Relaxed surfaces of SiO2 (I41/amd)

Miller indices refer to the conventional cell with roughly a = 9.8 Å, c = 10.1 Å. A slab's termination, or an adsorbate's site, needn't be the most stable one. Unless it was free, the lattice is the bulk crystal's, which may come from another functional.

A (100) slab (48 O and 24 Si atoms), relaxed in r2SCAN:
72
Lattice="9.7435 0 0 0 10.162 0 0 0 28.3352" pbc="T T F"
O 4.873 0 8.261
O 9.742 0 8.261
Si 5.699 0.846 9.432
Si 8.916 0.846 9.432
O 5.395 2.437 9.421
O 9.221 2.437 9.421
O 0.527 7.721 9.412
O 4.344 7.721 9.412
Si 0.828 9.313 9.428
Si 4.044 9.313 9.428
O 2.436 9.541 9.444
O 7.308 0.621 9.451
O 0.001 5.08 9.673
O 4.871 5.08 9.673
O 7.308 4.189 9.915
O 2.436 5.969 9.932
Si 5.759 3.825 10.185
Si 8.856 3.825 10.185
Si 0.886 6.336 10.186
Si 3.986 6.336 10.186
O 0.001 10.158 10.603
O 4.871 10.158 10.603
O 5.506 3.571 11.758
O 9.11 3.571 11.758
O 0.619 6.599 11.756
O 4.253 6.599 11.756
Si 5.751 3.833 13.333
Si 8.864 3.833 13.333
Si 0.877 6.33 13.328
Si 3.995 6.33 13.328
O 7.308 4.151 13.602
O 2.436 6.011 13.583
O 0.001 5.081 13.82
O 4.871 5.081 13.82
O 5.295 2.541 14.168
O 9.32 2.541 14.168
O 0.428 7.622 14.168
O 4.443 7.622 14.168
O 0.001 0 14.515
O 4.871 0 14.515
O 7.308 0.93 14.733
O 2.436 9.232 14.753
Si 5.751 1.248 15.003
Si 8.864 1.248 15.003
Si 0.877 8.913 15.007
Si 3.995 8.913 15.007
O 5.506 1.51 16.577
O 9.11 1.51 16.577
O 0.619 8.644 16.579
O 4.253 8.644 16.579
O 0.001 5.085 17.732
O 4.871 5.085 17.732
Si 5.759 1.256 18.15
Si 8.856 1.256 18.15
Si 0.886 8.907 18.149
Si 3.986 8.907 18.149
O 7.308 0.892 18.42
O 2.436 9.274 18.403
O 0.001 0.001 18.662
O 4.871 0.001 18.662
O 5.395 2.644 18.914
O 9.221 2.644 18.914
Si 5.699 4.235 18.903
Si 8.916 4.235 18.903
O 7.308 4.46 18.884
O 2.436 5.702 18.891
Si 0.828 5.93 18.907
Si 4.044 5.93 18.907
O 0.527 7.522 18.923
O 4.344 7.522 18.923
O 4.873 5.081 20.074
O 9.742 5.081 20.074

A (114) slab (80 O and 40 Si atoms), relaxed in r2SCAN with the first 48 atoms held:
120
Lattice="13.7793 0 0 6.8897 14.6863 0 0 0 25.3258" pbc="T T F"
Si 12.057 11.724 10.447
O 13.339 12.704 10.435
O 9.894 4.535 10.74
O 15.803 7.172 10.771
O 15.201 14.515 10.771
Si 6.406 3.218 10.875
Si 10.818 3.218 10.875
O 9.894 1.902 11.01
O 8.311 6.607 10.979
O 8.913 13.95 10.979
O 6.449 8.418 11.315
Si 5.167 9.399 11.304
Si 8.612 1.149 11.638
O 7.33 2.129 11.627
O 17.665 8.646 11.932
O 5.468 3.94 11.963
O 11.756 11.283 11.963
Si 7.373 7.329 12.067
Si 16.741 7.329 12.067
O 11.756 3.375 12.171
O 3.885 6.013 12.202
O 5.468 10.718 12.171
O 7.33 12.529 12.507
Si 8.612 13.51 12.496
Si 5.167 5.26 12.83
O 6.449 6.24 12.819
O 9.894 12.757 13.124
O 8.913 0.708 13.155
O 8.311 8.051 13.155
Si 6.406 11.44 13.259
Si 10.818 11.44 13.259
O 1.421 0.143 13.363
O 15.803 7.486 13.363
O 9.894 10.124 13.394
O 13.339 1.954 13.699
Si 12.057 2.934 13.687
Si 8.612 9.371 14.022
O 7.33 10.351 14.011
O 10.775 2.182 14.316
O 4.866 4.819 14.346
O 19.248 12.162 14.346
Si 0.483 0.865 14.451
Si 9.851 0.865 14.451
O 12.358 4.254 14.555
O 11.756 11.597 14.555
O 17.665 14.235 14.586
O 14.22 6.065 14.89
Si 15.502 7.046 14.879
O 2.266 0.871 5.939
O 11.406 6.628 6.939
O 5.091 9.286 7.129
Si 2.994 0.57 7.219
O 4.409 1.201 7.7
O 10.685 4.192 7.703
O 13.291 4.879 7.679
O 14.078 10.698 7.674
Si 10.455 5.803 7.924
Si 12.883 6.627 7.998
O 12.667 8.32 8.011
O 16.831 10.787 8.15
Si 15.419 11.375 8.204
Si 17.934 9.417 8.316
O 9.404 14.253 8.396
Si 12.1 4.249 8.529
O 9.02 5.951 8.624
O 14.457 6.796 8.55
O 16.805 8.206 8.567
Si 13.341 9.583 8.694
O 15.239 12.88 8.683
O 6.552 0.167 8.849
Si 5.224 1.076 9.099
O 11.738 5.881 9.181
Si 15.47 7.797 9.33
O 14.613 9.191 9.625
O 12.282 10.413 9.555
O 5.566 2.52 9.694
O 11.956 3.137 9.678
Si 14.288 13.765 9.691
O 4.766 9.795 9.808
O 10.769 12.466 9.805
Si 10.038 13.897 9.852
O 7.357 4.31 10.111
Si 8.617 5.321 10.099
O 4.278 0.331 10.182
O 2.612 3.752 15.143
Si 18.942 13.449 15.227
O 20.201 14.46 15.215
Si 3.741 4.872 15.474
O 3.01 6.303 15.521
O 9.013 8.974 15.518
O 8.713 0.946 15.648
O 1.324 1.563 15.632
Si 13.271 5.004 15.635
O 12.946 9.578 15.7
O 15.277 8.356 15.771
Si 12.088 10.973 15.996
O 15.821 12.888 16.144
Si 1.666 3.007 16.226
O 14.117 3.916 16.477
O 12.32 5.89 16.642
Si 14.218 9.187 16.632
O 18.539 12.818 16.702
O 10.754 10.563 16.759
O 13.101 11.973 16.776
Si 15.459 14.52 16.797
O 4.375 4.516 16.93
Si 9.624 9.353 17.01
Si 12.14 7.394 17.122
O 10.728 7.983 17.175
O 14.892 10.45 17.315
Si 14.676 12.142 17.328
Si 17.103 12.966 17.402
O 2.481 2.882 17.626
O 14.268 13.891 17.647
O 16.874 14.577 17.623
O 13.481 8.072 17.652
Si 3.896 3.513 18.106
O 8.688 9.484 18.197
O 16.153 12.141 18.387
O 4.624 3.212 19.387

A (101) slab (32 O and 16 Si atoms), relaxed in r2SCAN:
48
Lattice="8.5606 0 0 3.0157 8.0118 0 0 0 27.786" pbc="T T F"
O 0.403 0.019 6.887
O 3.647 5.577 8.134
Si 3.237 7.281 8.19
Si 4.655 4.637 8.815
O 10.302 7.115 8.882
O 4.358 3.099 8.956
O 6.008 5.138 9.434
O 4.193 7.696 9.492
O 5.413 0.786 9.722
Si 9.301 7.459 10.052
Si 4.439 1.97 10.166
O 8.263 6.225 10.27
O 2.942 1.476 10.444
Si 6.805 5.778 10.738
Si 1.974 0.206 10.752
O 5.947 7.014 11.302
O 5.021 2.773 11.444
O 10.08 7.693 11.458
O 6.875 4.615 11.839
O 0.961 0.628 11.937
Si 7.981 0.609 12.401
O 7.424 2.126 12.379
Si 6.258 3.23 12.39
O 7.916 0.035 13.908
O 5.703 3.465 13.878
Si 7.361 0.271 15.396
O 6.195 1.375 15.406
Si 5.637 2.891 15.385
O 4.097 2.873 15.849
O 9.759 6.898 15.947
O 8.598 0.728 16.342
O 6.555 3.819 16.328
O 2.127 4.499 16.484
Si 3.085 3.295 17.034
Si 9.83 5.734 17.048
O 2.116 2.025 17.342
O 8.372 5.287 17.516
Si 0.62 1.531 17.62
Si 7.334 4.054 17.734
O 8.206 2.715 18.064
O 3.881 3.816 18.294
O 10.627 6.375 18.352
O 0.7 0.402 18.83
O 6.333 4.397 18.904
Si 3.419 6.876 18.971
Si 4.837 4.232 19.596
O 4.427 5.936 19.652
O 4.655 3.482 20.899

A (102) slab (80 O and 40 Si atoms), relaxed in r2SCAN:
120
Lattice="9.7435 0 0 0 21.9774 0 0 0 24.9831" pbc="T T F"
O 4.249 12.287 6.093
O 5.032 20.503 6.542
O 4.778 6.294 6.634
Si 4.199 12.975 7.442
O 2.483 7.439 7.735
O 4.811 14.516 7.657
O 0.166 14.6 7.75
Si 3.882 6.625 7.795
O 2.538 13.254 7.935
Si 5.586 20.642 7.944
O 7.247 21.23 8.014
Si 1.027 13.31 8.108
O 7.324 15.32 8.18
Si 1.151 7.718 8.594
Si 8.582 20.745 8.597
O 0.403 9.023 8.701
Si 5.771 15.199 8.73
O 0.175 12.193 8.846
O 4.755 12.182 8.809
Si 8.79 15.226 8.807
O 8.905 19.24 8.902
O 5.793 19.293 8.892
O 4.937 21.734 9.005
O 9.73 21.761 8.957
O 5.277 16.675 9.155
O 9.35 16.671 9.245
O 4.127 6.23 9.328
O 0.8 6.354 9.377
O 7.305 12.078 9.632
O 2.457 0.067 9.894
Si 5.752 18.043 9.865
Si 5.776 12.605 9.956
Si 8.786 12.553 10.002
Si 8.794 17.989 9.976
O 5.844 14.234 10.051
O 8.856 14.191 10.068
Si 0.916 0.094 10.29
Si 4.049 0.053 10.276
O 7.275 17.809 10.433
O 0.433 1.532 10.816
O 0.574 4.165 10.821
Si 3.99 5.711 10.848
O 4.44 1.505 10.878
O 4.349 4.139 10.916
Si 0.942 5.738 10.869
O 4.81 18.333 11.143
O 9.725 18.357 11.222
O 2.469 5.938 11.356
O 9.302 11.914 11.381
O 5.343 11.999 11.39
O 0.534 20.927 11.366
O 4.272 20.93 11.446
Si 0.868 2.823 11.68
Si 4.004 2.783 11.735
O 4.966 6.581 11.776
O 2.415 19.1 11.814
O 9.728 6.532 11.88
Si 3.995 19.434 11.982
Si 0.867 19.465 11.988
O 2.424 2.723 12.057
O 7.323 6.663 12.868
Si 5.752 11.93 12.943
Si 8.88 11.899 12.937
O 0.019 2.855 13.045
O 4.781 2.805 13.149
O 7.332 12.264 13.111
Si 5.743 6.604 13.19
Si 8.879 6.564 13.245
O 5.475 10.435 13.479
O 0.445 19.45 13.543
O 4.404 19.365 13.535
O 7.278 3.448 13.569
O 9.213 10.437 13.559
O 0.022 13.007 13.703
O 4.937 13.031 13.781
O 5.398 5.248 14.009
O 5.307 7.882 14.047
Si 8.805 3.649 14.056
Si 5.757 3.676 14.077
O 9.173 5.221 14.104
O 9.314 7.855 14.109
O 2.472 13.555 14.492
Si 5.698 9.334 14.649
Si 8.832 9.293 14.635
Si 0.953 13.375 14.948
O 3.903 17.13 14.874
O 0.891 17.173 14.857
Si 0.961 18.811 14.922
O 7.29 9.319 15.031
Si 3.971 18.759 14.969
Si 3.995 13.321 15.06
O 2.442 19.286 15.293
O 8.947 3.033 15.548
O 5.62 3.157 15.597
O 0.397 14.693 15.68
O 4.47 14.689 15.77
O 4.81 9.63 15.92
O 0.017 9.604 15.968
O 0.842 12.124 16.023
O 3.954 12.071 16.033
Si 0.957 16.138 16.118
O 4.992 19.182 16.116
O 9.572 19.171 16.079
O 9.344 0.363 16.224
Si 3.976 16.165 16.195
Si 8.596 1.669 16.331
Si 1.165 10.619 16.328
O 2.423 16.044 16.745
Si 8.721 18.054 16.817
O 2.5 10.134 16.911
Si 4.161 10.722 16.981
O 7.209 18.11 16.99
Si 5.865 2.762 17.13
O 7.264 1.947 17.19
O 9.581 16.764 17.175
O 4.936 16.848 17.268
Si 5.548 18.389 17.483
O 4.969 3.092 18.291
O 4.715 10.862 18.383
O 5.498 19.077 18.832

A (301) slab (64 O and 32 Si atoms), relaxed in r2SCAN:
96
Lattice="9.7435 0 0 4.8717 16.0026 0 0 0 26.0946" pbc="T T F"
O 4.937 1.535 7.062
O 7.251 2.944 7.613
Si 5.59 2.535 7.997
O 5.02 4.09 8.115
O 9.617 4.141 8.09
O 4.889 9.189 8.282
O 9.761 9.204 8.29
Si 8.55 3.035 8.432
O 2.442 4.643 8.467
O 4.244 6.556 8.646
O 10.377 6.576 8.708
Si 3.98 4.978 8.91
Si 10.715 5.026 8.955
Si 4.037 8.063 9.15
Si 10.62 8.103 9.175
O 12.201 8.38 9.276
O 5.839 2.121 9.59
O 8.911 2.064 9.608
O 7.325 9.295 9.562
Si 5.741 9.592 9.642
Si 8.901 9.621 9.645
O 5.503 11.107 10.126
O 9.119 11.143 10.109
O 10.461 4.646 10.495
O 4.083 4.738 10.508
O 4.896 8.46 10.518
O 9.764 8.51 10.537
O 4.819 13.492 11.021
O 9.778 13.52 11.043
Si 5.789 1.651 11.106
Si 8.832 1.61 11.204
O 7.303 12.7 11.234
O 5.271 0.131 11.305
O 9.358 0.097 11.291
Si 5.767 12.214 11.271
Si 8.846 12.23 11.274
O 12.175 14.458 11.511
O 7.313 1.736 11.7
Si 13.745 14.637 11.805
Si 10.602 14.674 11.81
Si 3.989 3.998 11.93
O 9.775 2.623 12.01
O 4.863 2.652 11.973
Si 10.643 3.982 11.961
O 2.442 3.624 12.241
O 5.441 11.541 12.706
O 9.162 11.526 12.695
O 10.095 5.039 13.04
O 4.52 5.031 13.054
O 10.325 14.547 13.4
O 14.046 14.532 13.389
O 2.43 6.446 13.854
Si 3.973 6.088 14.133
O 4.841 7.447 14.084
O 9.753 7.418 14.122
Si 10.626 6.072 14.165
Si 5.742 11.436 14.29
Si 8.885 11.399 14.285
O 7.302 8.334 14.394
O 7.312 11.615 14.584
O 9.344 9.939 14.79
O 5.257 9.973 14.803
Si 10.64 13.843 14.821
Si 13.72 13.859 14.824
Si 5.783 8.461 14.891
O 12.184 13.373 14.861
Si 8.826 8.419 14.989
O 4.924 12.58 15.074
O 9.709 12.553 15.052
O 4.852 1.56 15.558
O 9.719 1.61 15.576
O 10.532 5.332 15.587
O 4.154 5.424 15.6
O 10.368 14.93 15.985
O 13.984 14.965 15.968
Si 5.714 0.449 16.449
Si 8.874 0.478 16.452
O 7.291 0.775 16.532
O 8.776 7.949 16.505
O 5.704 8.006 16.487
O 2.414 1.69 16.819
Si 0.834 2.007 16.945
Si 3.995 1.967 16.919
Si 3.9 5.044 17.139
Si 10.635 5.092 17.184
O 4.238 3.494 17.386
O 10.371 3.514 17.448
O 2.43 5.427 17.628
Si 6.065 7.036 17.663
O 4.854 0.866 17.805
O 9.727 0.881 17.812
O 4.999 5.929 18.004
O 9.595 5.98 17.98
Si 9.025 7.535 18.098
O 7.365 7.126 18.481
O 9.678 8.535 19.032

A (112) slab (48 O and 24 Si atoms), relaxed in r2SCAN with the first 28 atoms held:
72
Lattice="8.5606 0 0 0 13.7793 0 0 0 25.8058" pbc="T T F"
O 3.833 0.44 10.767
O 8.113 13.339 10.767
O 1.385 1.421 10.949
O 5.666 12.358 10.949
O 3.442 3.004 11.297
O 7.723 10.775 11.297
Si 0.389 0.483 11.793
Si 4.669 3.928 11.793
Si 0.389 9.851 11.793
Si 4.669 13.296 11.793
O 5.896 3.004 12.289
O 1.616 10.775 12.289
O 7.953 1.421 12.636
O 3.673 12.358 12.636
O 5.506 0.44 12.818
O 1.226 13.339 12.818
O 4.158 4.866 12.994
O 8.438 8.913 12.994
Si 6.445 1.722 13.102
Si 2.164 12.057 13.102
Si 4.159 5.167 14.573
Si 8.439 8.612 14.573
O 6.445 2.024 14.681
O 2.165 11.756 14.681
O 5.097 6.449 14.857
O 0.817 7.33 14.857
O 2.65 5.468 15.038
O 6.93 8.311 15.038
O 2.245 3.74 6.593
O 6.525 10.039 6.593
Si 2.658 3.634 8.05
Si 6.938 10.145 8.05
O 4.134 4.42 8.429
O 8.415 9.36 8.429
O 6.947 5.23 8.724
O 2.666 8.549 8.724
Si 8.55 5.415 8.802
Si 4.27 8.365 8.802
O 2.82 2.241 8.919
O 1.132 4.361 8.921
O 0.507 6.91 8.908
O 4.787 6.869 8.908
O 5.412 9.418 8.921
O 7.1 11.539 8.919
Si 5.264 5.302 9.121
Si 0.983 8.477 9.121
Si 2.885 1.738 10.445
Si 7.166 12.041 10.445
O 5.28 4.95 10.689
O 1 8.829 10.689
O 4.7 3.881 15.391
O 0.42 9.899 15.391
O 7.309 4.208 15.733
O 3.028 9.571 15.733
Si 6.089 3.143 15.755
Si 1.809 10.637 15.755
Si 1.683 6.425 15.894
Si 5.964 7.354 15.894
O 0.733 5.518 16.823
O 5.013 8.261 16.823
O 6.829 6.467 16.928
O 2.548 7.312 16.928
Si 7.749 5.147 16.978
Si 3.469 8.632 16.978
O 5.983 2.519 17.252
O 1.703 11.26 17.252
O 7.48 4.33 18.356
O 3.2 9.45 18.356
Si 6.616 2.994 18.669
Si 2.336 10.785 18.669
O 6.422 2.326 20.001
O 2.141 11.453 20.001
